Relaxed structures from a DFT study of N on Si's site at the 30° Shockley partial in Si (Fd-3m)

They can include metastable forms and reference structures, such as a clean host or a free molecule. Learned potentials proposed many of the starting structures, and made any amorphous part.

The defect in the dipole's cell (NSi575, charge +1), relaxed in r2SCAN:
576
Lattice="20.5541 -18.8822 0.9265 19.5229 18.8822 -0.7957 0 0 15.3992" pbc="T T T"
Si 11.991 9.031 -0.319
Si 16.501 5.889 -0.151
Si 25.383 6.674 -0.185
Si 25.366 9.017 -0.184
Si 14.229 9.817 -0.202
Si 27.588 9.768 -0.238
Si 14.254 12.188 -0.179
Si 16.557 3.533 -0.084
Si 23.179 5.881 -0.122
Si 18.727 6.668 -0.123
Si 18.706 9.025 -0.138
Si 20.93 9.806 -0.134
Si 20.939 12.163 -0.105
Si 23.159 12.945 -0.131
Si 16.498 12.958 -0.116
Si 23.193 15.301 -0.065
Si 21.058 2.743 -0.031
Si 23.281 3.532 -0.048
Si 16.553 15.318 -0.041
Si 18.798 16.107 -0.017
Si 12.381 -0.415 0.141
Si 18.924 -0.394 0.084
Si 14.554 0.387 0.068
Si 21.133 0.389 0.065
Si 25.761 -2.744 0.249
Si 12.423 -2.784 0.267
Si 28.088 -6.656 0.402
Si 10.291 -6.047 0.439
Si 10.286 -3.736 0.438
Si 30.324 -3.436 0.441
Si 30.322 -5.83 0.503
Si 8.062 -6.768 0.572
Si 5.879 -2.784 0.672
Si 32.578 -2.676 0.835
Si 5.951 -0.401 0.849
Si 3.786 0.404 0.94
Si 39.546 -0.407 1.068
Si 37.355 0.402 1.121
Si 4.058 2.76 1.161
Si 6.329 3.526 1.242
Si 32.801 -0.313 1.285
Si 6.375 5.892 1.318
Si 33.022 3.629 1.506
Si 33.137 5.955 1.483
Si 8.625 6.647 1.517
Si 10.874 9.844 1.578
Si 9.186 -0.631 1.717
Si 10.949 2.691 1.679
Si 13.136 5.88 1.679
Si 26.504 5.906 1.728
Si 28.732 6.608 1.656
Si 15.354 9.034 1.736
Si 28.718 8.981 1.674
Si 24.254 9.795 1.75
Si 13.175 3.515 1.761
Si 26.651 3.57 1.807
Si 19.846 5.881 1.811
Si 15.366 6.671 1.758
Si 22.063 6.664 1.8
Si 22.037 9.017 1.787
Si 17.587 9.812 1.783
Si 24.255 12.143 1.776
Si 17.604 12.173 1.812
Si 19.835 12.954 1.829
Si 28.827 -0.375 1.935
Si 24.502 0.399 1.941
Si 17.689 2.744 1.863
Si 24.428 2.747 1.891
Si 30.749 2.982 1.907
Si 19.91 3.527 1.869
Si 19.884 15.311 1.901
Si 22.111 16.104 1.883
Si 15.6 -0.402 2.042
Si 22.29 -0.392 1.981
Si 11.246 0.364 2.037
Si 17.806 0.391 2.004
Si 17.955 -16.112 2.095
Si 20.183 -15.317 2.076
Si 20.24 -12.959 2.149
Si 20.186 -3.53 2.114
Si 15.726 -2.758 2.129
Si 22.407 -2.744 2.118
Si 15.827 -12.155 2.206
Si 22.471 -12.176 2.167
Si 15.82 -9.809 2.231
Si 22.489 -9.815 2.196
Si 18.038 -9.024 2.194
Si 24.721 -9.036 2.244
Si 18.018 -6.672 2.18
Si 24.713 -6.671 2.222
Si 13.57 -5.916 2.244
Si 20.237 -5.885 2.17
Si 13.528 -3.56 2.194
Si 26.907 -3.517 2.216
Si 26.943 -5.883 2.301
Si 9.17 -2.891 2.328
Si 29.128 -2.7 2.299
Si 30.848 0.666 2.29
Si 29.2 -9.85 2.401
Si 11.389 -9.081 2.351
Si 11.376 -6.74 2.375
Si 31.449 -6.653 2.462
Si 6.947 -5.972 2.501
Si 6.964 -3.631 2.547
Si 33.692 -5.883 2.66
Si 33.73 -3.51 2.739
Si 7.254 0.359 2.697
Si 36.005 -2.765 2.817
Si 2.713 -0.408 2.859
Si 0.522 0.399 2.912
Si 36.282 -0.411 3.038
Si 34.123 0.41 3.13
Si 7.474 2.702 3.15
Si 34.201 2.786 3.311
Si 31.984 6.619 3.427
Si 9.746 3.431 3.535
Si 29.801 5.647 3.542
Si 9.751 5.824 3.476
Si 11.991 9.032 3.531
N 29.805 3.696 3.554
Si 11.987 6.649 3.577
Si 14.227 9.822 3.647
Si 27.587 9.788 3.584
Si 14.321 2.735 3.728
Si 27.957 2.908 3.687
Si 16.494 5.885 3.699
Si 23.186 5.883 3.722
Si 18.721 6.667 3.726
Si 25.397 6.671 3.67
Si 18.704 9.025 3.71
Si 25.369 9.019 3.663
Si 20.929 9.808 3.714
Si 14.248 12.195 3.67
Si 20.944 12.165 3.742
Si 23.167 12.948 3.716
Si 16.492 12.96 3.739
Si 27.787 0.492 3.839
Si 21.042 2.741 3.8
Si 16.549 3.527 3.766
Si 23.255 3.53 3.775
Si 16.541 15.32 3.817
Si 23.214 15.306 3.779
Si 18.783 16.108 3.839
Si 18.959 -0.399 3.919
Si 25.583 -0.323 3.913
Si 14.441 0.385 3.948
Si 21.167 0.389 3.898
Si 21.266 -16.115 3.996
Si 16.886 -15.3 4.042
Si 23.512 -15.323 4.021
Si 19.055 -2.754 4.027
Si 12.227 -0.432 4.047
Si 23.574 -12.963 4.095
Si 16.926 -12.947 4.111
Si 19.145 -12.162 4.084
Si 19.153 -9.805 4.114
Si 21.379 -9.02 4.118
Si 21.365 -6.659 4.103
Si 16.892 -5.909 4.105
Si 23.594 -5.871 4.131
Si 16.845 -3.551 4.052
Si 23.554 -3.504 4.065
Si 12.416 -2.779 4.123
Si 25.786 -2.694 4.105
Si 25.817 -12.188 4.16
Si 12.465 -9.9 4.245
Si 25.844 -9.819 4.182
Si 14.685 -9.074 4.165
Si 14.677 -6.711 4.156
Si 28.084 -9.038 4.299
Si 28.093 -6.656 4.251
Si 10.246 -5.923 4.293
Si 30.33 -5.835 4.349
Si 10.226 -3.561 4.3
Si 30.342 -3.444 4.287
Si 8.052 -6.743 4.407
Si 5.919 -2.802 4.513
Si 6.13 -0.437 4.636
Si 32.611 -2.694 4.66
Si 3.921 0.387 4.745
Si 30.896 0.666 4.714
Si 39.485 -0.406 4.956
Si 32.964 -0.345 5.025
Si 37.291 0.401 5.022
Si 4.077 2.752 5.002
Si 30.77 2.988 5.107
Si 6.342 3.516 5.077
Si 33.043 3.638 5.192
Si 6.383 5.886 5.16
Si 33.147 5.962 5.328
Si 8.63 6.645 5.363
Si 10.874 9.844 5.428
Si 10.921 2.678 5.545
Si 13.126 5.869 5.533
Si 28.725 6.607 5.459
Si 28.715 8.978 5.46
Si 13.159 3.5 5.616
Si 26.642 3.562 5.597
Si 26.5 5.899 5.598
Si 15.36 6.664 5.607
Si 22.064 6.664 5.645
Si 15.352 9.029 5.582
Si 22.037 9.016 5.634
Si 17.587 9.807 5.631
Si 24.253 9.793 5.598
Si 24.25 12.141 5.628
Si 28.993 -0.344 5.712
Si 17.693 2.746 5.707
Si 24.413 2.749 5.673
Si 19.912 3.528 5.712
Si 19.847 5.883 5.656
Si 17.608 12.167 5.658
Si 19.838 12.953 5.675
Si 19.891 15.31 5.743
Si 22.12 16.105 5.723
Si 15.634 -0.403 5.845
Si 17.831 0.393 5.823
Si 24.462 0.402 5.831
Si 20.171 -15.315 5.936
Si 22.261 -0.393 5.851
Si 17.939 -16.112 5.955
Si 20.235 -12.958 6.004
Si 22.466 -12.171 6.02
Si 15.834 -12.149 6.048
Si 22.489 -9.81 6.046
Si 18.04 -9.022 6.042
Si 18.017 -6.67 6.032
Si 20.235 -5.885 6.02
Si 13.534 -3.564 6.039
Si 20.183 -3.531 5.963
Si 15.731 -2.758 5.968
Si 22.401 -2.745 5.969
Si 11.089 0.345 5.987
Si 15.822 -9.805 6.08
Si 24.723 -9.029 6.094
Si 24.72 -6.662 6.07
Si 13.575 -5.919 6.083
Si 26.954 -5.87 6.145
Si 26.927 -3.498 6.065
Si 29.163 -2.682 6.138
Si 29.201 -9.853 6.25
Si 11.388 -9.087 6.17
Si 11.379 -6.746 6.168
Si 31.444 -6.653 6.315
Si 9.144 -2.881 6.305
Si 6.94 -5.975 6.353
Si 6.945 -3.635 6.425
Si 33.686 -5.884 6.514
Si 33.722 -3.511 6.599
Si 35.987 -2.758 6.677
Si 2.772 -0.407 6.656
Si 0.578 0.398 6.721
Si 7.089 0.388 6.652
Si 36.139 -0.393 6.93
Si 9.141 -0.627 6.96
Si 33.928 0.429 7.047
Si 7.443 2.719 7.022
Si 34.066 2.789 7.135
Si 29.829 3.572 7.293
Si 9.744 5.828 7.331
Si 32.029 6.719 7.273
Si 9.731 3.439 7.393
Si 29.829 5.914 7.394
Si 11.983 6.649 7.428
Si 11.991 9.03 7.38
Si 27.587 9.768 7.406
Si 16.5 5.891 7.547
Si 25.383 6.67 7.527
Si 25.367 9.014 7.51
Si 14.23 9.816 7.495
Si 14.254 12.186 7.515
Si 27.85 0.43 7.642
Si 14.335 2.736 7.574
Si 21.052 2.744 7.638
Si 27.661 2.775 7.559
Si 16.556 3.534 7.613
Si 23.273 3.533 7.604
Si 23.177 5.882 7.571
Si 18.726 6.669 7.575
Si 18.705 9.026 7.56
Si 20.93 9.806 7.564
Si 20.938 12.163 7.594
Si 23.159 12.945 7.567
Si 16.498 12.956 7.583
Si 23.192 15.302 7.634
Si 25.641 -0.392 7.733
Si 16.554 15.315 7.658
Si 18.796 16.107 7.683
Si 21.276 -16.116 7.839
Si 12.381 -0.415 7.839
Si 18.923 -0.394 7.778
Si 14.553 0.387 7.766
Si 21.13 0.391 7.756
Si 16.797 -15.313 7.872
Si 23.52 -15.326 7.862
Si 23.578 -12.966 7.939
Si 19.126 -12.174 7.935
Si 16.844 -3.535 7.903
Si 23.536 -3.532 7.912
Si 19.054 -2.747 7.876
Si 16.9 -12.959 7.963
Si 25.821 -12.195 8.005
Si 19.143 -9.816 7.963
Si 25.844 -9.824 8.029
Si 14.71 -9.032 8.016
Si 21.369 -9.032 7.967
Si 14.685 -6.683 8.008
Si 21.356 -6.673 7.951
Si 16.896 -5.89 7.956
Si 23.583 -5.891 7.979
Si 12.423 -2.784 7.963
Si 25.762 -2.742 7.952
Si 12.497 -9.819 8.096
Si 28.082 -9.041 8.146
Si 28.088 -6.658 8.101
Si 10.291 -6.048 8.131
Si 10.286 -3.737 8.133
Si 30.332 -3.443 8.147
Si 8.061 -6.769 8.237
Si 30.323 -5.835 8.203
Si 5.878 -2.784 8.37
Si 32.598 -2.716 8.533
Si 5.949 -0.401 8.549
Si 3.783 0.404 8.64
Si 39.539 -0.406 8.765
Si 37.345 0.398 8.817
Si 4.052 2.76 8.864
Si 6.324 3.525 8.944
Si 32.811 -0.377 8.985
Si 6.373 5.891 9.018
Si 33.096 3.614 9.133
Si 33.13 5.95 9.181
Si 8.623 6.645 9.217
Si 30.896 2.869 9.301
Si 28.699 6.714 9.317
Si 28.693 9.048 9.331
Si 10.873 9.84 9.278
Si 9.186 -0.632 9.416
Si 10.952 2.691 9.38
Si 13.137 5.88 9.38
Si 26.504 5.899 9.439
Si 15.355 9.036 9.436
Si 24.257 9.796 9.446
Si 24.356 2.745 9.55
Si 13.179 3.515 9.462
Si 26.548 3.549 9.489
Si 19.846 5.881 9.508
Si 15.367 6.671 9.458
Si 22.062 6.663 9.497
Si 22.04 9.015 9.484
Si 17.589 9.811 9.483
Si 24.257 12.143 9.471
Si 17.604 12.172 9.513
Si 19.835 12.953 9.529
Si 28.83 -0.38 9.647
Si 24.48 0.392 9.638
Si 17.695 2.746 9.557
Si 19.918 3.528 9.557
Si 19.883 15.311 9.601
Si 22.11 16.104 9.583
Si 15.602 -0.398 9.74
Si 22.276 -0.4 9.675
Si 11.246 0.363 9.736
Si 17.809 0.394 9.701
Si 17.914 -16.114 9.777
Si 20.154 -15.32 9.767
Si 20.23 -12.964 9.849
Si 20.18 -3.534 9.811
Si 15.729 -2.752 9.826
Si 22.398 -2.752 9.816
Si 15.818 -12.154 9.904
Si 22.463 -12.182 9.866
Si 15.823 -9.806 9.93
Si 22.483 -9.821 9.895
Si 18.039 -9.024 9.891
Si 24.717 -9.042 9.942
Si 18.017 -6.671 9.878
Si 24.707 -6.68 9.92
Si 13.573 -5.906 9.942
Si 20.235 -5.889 9.868
Si 13.53 -3.552 9.891
Si 26.901 -3.528 9.918
Si 11.39 -9.067 10.049
Si 26.939 -5.892 9.999
Si 9.172 -2.894 10.025
Si 29.124 -2.706 9.999
Si 30.886 0.621 9.96
Si 29.198 -9.853 10.101
Si 11.379 -6.729 10.07
Si 31.449 -6.659 10.162
Si 6.953 -5.983 10.187
Si 6.967 -3.639 10.238
Si 33.697 -5.904 10.361
Si 33.743 -3.54 10.44
Si 7.254 0.356 10.397
Si 36.009 -2.773 10.518
Si 2.707 -0.408 10.558
Si 0.514 0.397 10.611
Si 36.281 -0.418 10.739
Si 34.116 0.381 10.832
Si 7.473 2.699 10.85
Si 34.178 2.76 11.01
Si 32.026 6.719 11.126
Si 9.746 3.429 11.235
Si 29.79 3.703 11.245
Si 9.751 5.822 11.176
Si 29.793 6.012 11.243
Si 11.991 9.031 11.232
Si 11.987 6.648 11.277
Si 27.583 9.805 11.284
Si 14.33 2.737 11.428
Si 27.654 2.764 11.409
Si 16.498 5.886 11.399
Si 23.182 5.883 11.421
Si 18.725 6.665 11.427
Si 25.39 6.677 11.369
Si 18.708 9.023 11.41
Si 25.369 9.025 11.363
Si 14.228 9.819 11.351
Si 20.934 9.805 11.414
Si 14.248 12.191 11.378
Si 20.947 12.163 11.442
Si 23.171 12.946 11.414
Si 16.492 12.957 11.442
Si 27.691 0.399 11.538
Si 21.034 2.743 11.5
Si 16.561 3.527 11.467
Si 23.239 3.53 11.474
Si 16.542 15.317 11.521
Si 23.216 15.303 11.478
Si 18.782 16.107 11.541
Si 18.96 -0.394 11.618
Si 25.522 -0.402 11.611
Si 14.445 0.386 11.648
Si 21.165 0.39 11.598
Si 21.24 -16.116 11.693
Si 16.861 -15.313 11.744
Si 23.494 -15.326 11.719
Si 19.06 -2.748 11.726
Si 12.23 -0.43 11.746
Si 16.91 -12.958 11.811
Si 23.567 -12.967 11.794
Si 19.131 -12.172 11.784
Si 19.143 -9.816 11.813
Si 21.368 -9.035 11.817
Si 21.349 -6.677 11.802
Si 16.906 -5.89 11.805
Si 23.575 -5.9 11.83
Si 16.851 -3.537 11.752
Si 23.524 -3.543 11.764
Si 12.418 -2.776 11.823
Si 25.743 -2.749 11.803
Si 25.812 -12.192 11.86
Si 12.512 -9.833 11.944
Si 25.84 -9.824 11.882
Si 14.715 -9.026 11.864
Si 14.695 -6.678 11.855
Si 28.081 -9.043 11.998
Si 28.09 -6.662 11.95
Si 10.248 -5.92 11.992
Si 30.327 -5.842 12.048
Si 10.228 -3.559 11.999
Si 30.341 -3.453 11.987
Si 8.05 -6.734 12.106
Si 5.925 -2.814 12.213
Si 6.131 -0.446 12.335
Si 32.623 -2.733 12.358
Si 3.921 0.383 12.442
Si 30.931 0.62 12.422
Si 32.976 -0.404 12.727
Si 39.482 -0.406 12.658
Si 37.287 0.398 12.724
Si 4.072 2.75 12.697
Si 6.338 3.515 12.774
Si 6.382 5.884 12.858
Si 33.119 3.619 12.962
Si 33.138 5.954 13.027
Si 30.93 2.863 13.12
Si 8.628 6.644 13.062
Si 10.872 9.844 13.129
Si 10.924 2.677 13.244
Si 13.127 5.869 13.233
Si 28.694 6.717 13.197
Si 28.693 9.05 13.203
Si 13.163 3.5 13.315
Si 26.542 3.551 13.326
Si 26.499 5.9 13.288
Si 15.362 6.663 13.308
Si 22.065 6.662 13.348
Si 15.354 9.028 13.285
Si 22.04 9.014 13.337
Si 17.589 9.806 13.332
Si 24.255 9.795 13.299
Si 24.252 12.142 13.33
Si 28.985 -0.358 13.387
Si 17.703 2.747 13.415
Si 24.352 2.744 13.409
Si 19.926 3.528 13.425
Si 19.849 5.882 13.359
Si 17.609 12.166 13.359
Si 19.84 12.951 13.374
Si 19.892 15.309 13.443
Si 22.122 16.103 13.423
Si 15.638 -0.399 13.547
Si 17.836 0.394 13.526
Si 24.445 0.391 13.531
Si 20.152 -15.319 13.643
Si 22.25 -0.402 13.555
Si 17.913 -16.114 13.668
Si 20.227 -12.962 13.703
Si 22.46 -12.177 13.72
Si 22.484 -9.816 13.747
Si 18.04 -9.023 13.743
Si 18.015 -6.671 13.733
Si 20.232 -5.89 13.722
Si 13.537 -3.556 13.741
Si 20.177 -3.535 13.665
Si 15.735 -2.753 13.67
Si 22.393 -2.754 13.67
Si 11.09 0.344 13.687
Si 15.824 -12.151 13.75
Si 15.824 -9.804 13.779
Si 24.718 -9.036 13.795
Si 24.713 -6.672 13.77
Si 13.579 -5.909 13.785
Si 26.948 -5.88 13.845
Si 26.916 -3.513 13.761
Si 29.149 -2.689 13.831
Si 29.199 -9.854 13.95
Si 11.391 -9.07 13.873
Si 11.383 -6.734 13.872
Si 31.443 -6.654 14.017
Si 9.146 -2.883 14.007
Si 6.947 -5.987 14.066
Si 6.949 -3.643 14.131
Si 33.684 -5.885 14.225
Si 33.719 -3.511 14.312
Si 7.089 0.385 14.349
Si 35.984 -2.758 14.379
Si 2.773 -0.409 14.355
Si 0.58 0.397 14.421
Si 36.143 -0.394 14.638
Si 9.142 -0.629 14.66
Si 33.933 0.432 14.738
Si 7.443 2.718 14.718
Si 34.084 2.793 14.903
Si 9.744 5.828 15.029
Si 32.03 6.718 14.975
Si 9.731 3.439 15.09
Si 29.828 5.917 15.08
Si 11.983 6.65 15.127
Si 27.659 2.771 15.242
Si 29.832 3.575 15.169
Si 27.851 0.425 15.325
Si 14.336 2.735 15.274
Si 25.641 -0.394 15.426
Si 21.279 -16.116 15.537
Si 16.811 -15.313 15.624
Si 23.522 -15.327 15.559
Si 23.579 -12.966 15.637
Si 19.128 -12.174 15.637
Si 16.845 -3.536 15.605
Si 23.535 -3.533 15.612
Si 19.054 -2.748 15.58
Si 16.903 -12.958 15.664
Si 25.822 -12.195 15.704
Si 19.143 -9.816 15.665
Si 25.844 -9.824 15.729
Si 14.71 -9.033 15.715
Si 21.369 -9.031 15.669
Si 14.685 -6.683 15.709
Si 21.356 -6.673 15.652
Si 16.896 -5.89 15.657
Si 23.583 -5.891 15.679
Si 12.497 -9.82 15.794
Si 28.083 -9.039 15.847
